Relaxed structures from a DFT study of a free-standing (-101) film of 8 cation layers cut from monoclinic (P21/c) Hf0.5Zr0.5O2; Hf and Zr in alternate planes, at -1.5% biaxial strain, bare

They can include metastable forms, forms that only their symmetry keeps from distorting, and reference structures, such as a clean host or a free molecule. Many lattices were held, and may come from another functional. Learned potentials proposed many of the starting structures, and made any amorphous part.

A bulk crystal (Hf0.5Zr0.5O2), relaxed in r2SCAN+rVV10 with the lattice of the film's plane held:
{"group": "P2_1", "cell": {"a": 5.151, "b": 5.131, "c": 5.288, "beta": 101.22}, "sites": [["Hf", "2a", 0.2776, 0.0432, 0.9572], ["O", "2a", 0.0659, 0.3316, 0.0901], ["O", "2a", 0.0703, 0.164, 0.5921], ["O", "2a", 0.4472, 0.7577, 0.2292], ["O", "2a", 0.4476, 0.7453, 0.7335], ["Zr", "2a", 0.2768, 0.4582, 0.4569]]}

A film (8 Hf, 32 O and 8 Zr atoms), relaxed in r2SCAN+rVV10:
48
Lattice="5.1307 0 0 0 6.6253 0 0 0 30.2" pbc="T T F"
O 0.504 2.948 7.001
Hf 0.151 1.202 7.933
O 1.212 5.944 7.904
O 3.882 6.227 8.104
Zr 5.025 4.392 8.286
O 4.012 2.495 8.808
O 1.519 1.443 9.302
Zr 2.392 6.108 9.629
O 1.295 4.149 9.84
O 3.826 4.594 10.192
Hf 2.774 2.701 10.386
O 3.511 0.792 10.83
O 0.937 6.273 11.199
Hf 0.218 4.421 11.783
O 1.254 2.477 11.935
O 3.879 2.911 12.2
Zr 4.924 0.941 12.316
O 4.208 5.667 12.916
O 1.646 4.602 13.238
Zr 2.348 2.681 13.816
O 1.315 0.727 13.962
O 3.831 1.179 14.217
Hf 2.779 5.878 14.375
O 3.458 3.974 14.954
O 0.892 2.867 15.242
Hf 0.213 0.962 15.822
O 1.266 5.662 15.98
O 3.88 6.115 16.235
Zr 4.913 4.158 16.38
O 4.213 2.239 16.961
O 1.644 1.176 17.278
Zr 2.357 5.9 17.881
O 1.314 3.931 17.997
O 3.818 4.366 18.262
Hf 2.783 2.422 18.414
O 3.497 0.569 19.002
O 0.939 6.054 19.359
Hf 0.207 4.145 19.81
O 1.26 2.25 20.005
O 3.86 2.698 20.357
Zr 4.957 0.738 20.567
O 4.091 5.403 20.903
O 1.458 4.354 21.378
Zr 2.46 2.456 21.912
O 1.318 0.618 22.093
O 3.777 0.905 22.294
Hf 2.717 5.647 22.265
O 3.065 3.899 23.199

A film (8 Hf, 32 O and 8 Zr atoms), relaxed in r2SCAN+rVV10:
48
Lattice="5.1307 0 0 0 6.6253 0 0 0 30.2" pbc="T T F"
O 2.056 4.69 7.013
O 1.368 1.01 7.914
Zr 2.418 2.918 7.897
O 3.838 1.28 8.102
Hf 2.69 6.118 8.311
O 3.702 4.236 8.777
O 1.046 3.128 9.287
Hf 0.187 1.19 9.624
O 1.291 5.87 9.831
O 3.889 6.322 10.189
Zr 4.924 4.4 10.376
O 4.15 2.487 10.798
O 1.598 1.373 11.214
Zr 2.348 6.135 11.788
O 1.323 4.166 11.954
O 3.831 4.599 12.212
Hf 2.777 2.657 12.314
O 3.479 0.778 12.909
O 0.907 6.29 13.245
Hf 0.219 4.388 13.816
O 1.266 2.452 13.949
O 3.876 2.905 14.201
Zr 4.918 0.96 14.376
O 4.196 5.668 14.933
O 1.631 4.594 15.271
Zr 2.353 2.676 15.829
O 1.31 0.733 16.003
O 3.831 1.184 16.255
Hf 2.785 5.874 16.387
O 3.473 3.973 16.957
O 0.914 2.859 17.296
Hf 0.21 0.98 17.891
O 1.265 5.664 17.992
O 3.887 6.097 18.25
Zr 4.912 4.128 18.416
O 4.16 2.266 18.987
O 1.579 1.148 19.411
Zr 2.357 5.862 19.829
O 1.324 3.942 20.015
O 3.856 4.391 20.373
Hf 2.753 2.447 20.58
O 3.618 0.509 20.909
O 1.147 6.023 21.438
Hf 0.125 4.143 21.892
O 1.274 2.358 22.101
Zr 4.984 0.716 22.305
O 3.934 2.624 22.289
O 4.615 5.571 23.187
